Relaxed structures: P6/mmm FeSn(10-10) on Fm-3m Au(111)

2 cells of FeSn(10-10) on 6 of Au(111), with [1-210] along [1-21]; the film is strained by −2.7% and −4.8% in the plane and +4.1% along its normal. The learned potential PET-MAD placed the film on the substrate, for up to three pairs of terminations. DFT then relaxed up to 6 Å on each side of the interface, with the rest of the substrate held and the rest of the film rigid, and the same atoms of each slab alone.

The interface (30 Au, 18 Fe and 18 Sn atoms), relaxed in r2SCAN+rVV10:
66
Lattice="0 5.0357 0 -8.722 0 0 0 0 38.4" pbc="T T F"
Au -8.721 1.676 6.939
Au -5.813 1.676 6.939
Au -2.906 1.676 6.939
Au -7.267 4.194 6.939
Au -4.359 4.194 6.939
Au -1.452 4.194 6.939
Au -7.268 2.514 9.367
Au -4.361 2.514 9.367
Au -1.453 2.514 9.367
Au -5.814 5.032 9.367
Au -2.907 5.032 9.367
Au 0 5.032 9.367
Au -7.268 0.839 11.738
Au -4.361 0.839 11.738
Au -1.454 0.839 11.738
Au -5.815 3.357 11.738
Au -2.907 3.357 11.738
Au 0 3.357 11.738
Au -2.901 1.65 14.128
Au -8.692 1.686 14.124
Au -5.833 1.69 14.126
Au -7.261 4.16 14.111
Au -4.332 4.221 14.109
Au -1.473 4.215 14.113
Au -4.311 2.571 16.409
Au -1.482 2.551 16.415
Au -8.672 4.995 16.41
Au -5.845 5.013 16.415
Au -7.241 2.641 17.331
Au -2.88 4.92 17.33
Sn -5.045 1.258 18.709
Sn -0.696 1.258 18.71
Fe -5.062 3.777 18.821
Fe -0.691 3.774 18.821
Sn -7.237 3.768 20.173
Sn -2.876 3.781 20.165
Fe -5.042 2.523 21.079
Fe -0.708 2.524 21.079
Fe -5.068 5.026 21.078
Fe -0.682 5.025 21.078
Sn -2.875 1.243 21.937
Sn -7.236 1.269 21.937
Sn -5.054 3.775 23.419
Sn -0.695 3.776 23.42
Fe -5.056 1.258 23.459
Fe -0.694 1.258 23.459
Sn -7.236 1.258 24.981
Sn -2.875 1.258 24.981
Fe -5.055 2.517 25.776
Fe -0.694 2.517 25.776
Fe -5.055 5.035 25.776
Fe -0.694 5.035 25.776
Sn -7.236 3.776 26.571
Sn -2.875 3.776 26.571
Sn -5.055 1.258 28.161
Sn -0.694 1.258 28.161
Fe -5.055 3.776 28.161
Fe -0.694 3.776 28.161
Sn -7.236 3.776 29.75
Sn -2.875 3.776 29.75
Fe -5.055 2.517 30.545
Fe -0.694 2.517 30.545
Fe -5.055 5.035 30.545
Fe -0.694 5.035 30.545
Sn -7.236 1.258 31.34
Sn -2.875 1.258 31.34

The strained slab of P6/mmm FeSn(10-10) alone (18 Fe and 18 Sn atoms), relaxed in r2SCAN+rVV10:
36
Lattice="0 5.0357 0 -8.722 0 0 0 0 25.92" pbc="T T F"
Sn -5.052 1.254 6.571
Sn -0.691 1.254 6.571
Fe -5.053 3.772 6.895
Fe -0.692 3.772 6.895
Sn -7.233 3.771 8.091
Sn -2.872 3.771 8.091
Fe -5.052 2.511 9.065
Fe -0.692 2.511 9.065
Fe -5.052 5.032 9.065
Fe -0.691 5.032 9.065
Sn -7.233 1.254 9.87
Sn -2.872 1.254 9.87
Fe -5.054 1.255 11.438
Fe -0.693 1.255 11.438
Sn -5.053 3.773 11.392
Sn -0.692 3.773 11.392
Sn -7.235 1.256 12.96
Sn -2.874 1.256 12.96
Fe -5.055 2.515 13.755
Fe -0.694 2.515 13.755
Fe -5.055 5.033 13.755
Fe -0.694 5.033 13.755
Sn -7.235 3.774 14.55
Sn -2.874 3.774 14.55
Sn -5.055 1.256 16.14
Sn -0.694 1.256 16.14
Fe -5.055 3.774 16.14
Fe -0.694 3.774 16.14
Sn -7.235 3.774 17.73
Sn -2.874 3.774 17.73
Fe -5.055 2.515 18.524
Fe -0.694 2.515 18.524
Fe -5.055 5.033 18.524
Fe -0.694 5.033 18.524
Sn -7.235 1.256 19.319
Sn -2.874 1.256 19.319

The interface (30 Au, 18 Fe and 18 Sn atoms), relaxed in r2SCAN+rVV10:
66
Lattice="0 5.0357 0 -8.722 0 0 0 0 38.4" pbc="T T F"
Au -8.721 1.676 6.981
Au -5.813 1.676 6.981
Au -2.906 1.676 6.981
Au -7.267 4.194 6.981
Au -4.359 4.194 6.981
Au -1.452 4.194 6.981
Au -7.268 2.514 9.409
Au -4.361 2.514 9.409
Au -1.453 2.514 9.409
Au -5.814 5.032 9.409
Au -2.907 5.032 9.409
Au 0 5.032 9.409
Au -7.268 0.839 11.78
Au -4.361 0.839 11.78
Au -1.454 0.839 11.78
Au -5.815 3.357 11.78
Au -2.907 3.357 11.78
Au 0 3.357 11.78
Au -5.868 1.649 14.059
Au -2.845 1.647 14.062
Au -8.72 1.638 14.185
Au -7.25 4.18 14.216
Au -1.466 4.177 14.219
Au -4.358 4.303 14.166
Au -4.356 2.469 16.172
Au -7.138 2.407 16.487
Au -1.572 2.406 16.497
Au -8.716 4.927 16.623
Au -5.88 4.916 17.148
Au -2.829 4.915 17.151
Sn -8.705 2.311 18.677
Sn -4.342 2.281 18.733
Fe -6.517 3.591 19.549
Fe -2.168 3.591 19.549
Fe -6.522 1.044 19.572
Fe -2.163 1.044 19.572
Sn -8.704 4.829 20.299
Sn -4.343 4.817 20.336
Sn -6.533 2.326 21.89
Sn -2.152 2.326 21.89
Fe -6.528 4.843 21.882
Fe -2.157 4.843 21.882
Sn -8.703 4.847 23.379
Sn -4.342 4.848 23.388
Fe -6.522 1.07 24.244
Fe -2.161 1.07 24.244
Fe -6.522 3.588 24.244
Fe -2.161 3.588 24.244
Sn -8.703 2.329 25.039
Sn -4.342 2.329 25.039
Fe -6.522 2.329 26.629
Fe -2.161 2.329 26.629
Sn -6.522 4.847 26.629
Sn -2.161 4.847 26.629
Sn -8.703 2.329 28.218
Sn -4.342 2.329 28.218
Fe -6.522 1.07 29.013
Fe -2.161 1.07 29.013
Fe -6.522 3.588 29.013
Fe -2.161 3.588 29.013
Sn -8.703 4.847 29.808
Sn -4.342 4.847 29.808
Sn -6.522 2.329 31.398
Sn -2.161 2.329 31.398
Fe -6.522 4.847 31.398
Fe -2.161 4.847 31.398

The strained slab of P6/mmm FeSn(10-10) alone (18 Fe and 18 Sn atoms), relaxed in r2SCAN+rVV10:
36
Lattice="0 5.0357 0 -8.722 0 0 0 0 25.92" pbc="T T F"
Sn -8.698 2.356 6.486
Sn -4.338 2.356 6.486
Fe -6.518 1.108 7.538
Fe -2.157 1.108 7.538
Fe -6.518 3.603 7.541
Fe -2.157 3.603 7.541
Sn -8.698 4.874 8.13
Sn -4.338 4.874 8.13
Sn -6.518 2.355 9.837
Sn -2.157 2.355 9.837
Fe -6.518 4.873 9.806
Fe -2.157 4.873 9.806
Sn -8.698 4.873 11.275
Sn -4.338 4.873 11.275
Fe -6.518 1.096 12.165
Fe -2.157 1.096 12.165
Fe -6.518 3.614 12.165
Fe -2.157 3.614 12.165
Sn -8.698 2.355 12.96
Sn -4.338 2.355 12.96
Fe -6.518 2.355 14.55
Fe -2.157 2.355 14.55
Sn -6.518 4.873 14.55
Sn -2.157 4.873 14.55
Sn -8.698 2.355 16.14
Sn -4.338 2.355 16.14
Fe -6.518 1.096 16.935
Fe -2.157 1.096 16.935
Fe -6.518 3.614 16.935
Fe -2.157 3.614 16.935
Sn -8.698 4.873 17.73
Sn -4.338 4.873 17.73
Sn -6.518 2.355 19.319
Sn -2.157 2.355 19.319
Fe -6.518 4.873 19.319
Fe -2.157 4.873 19.319
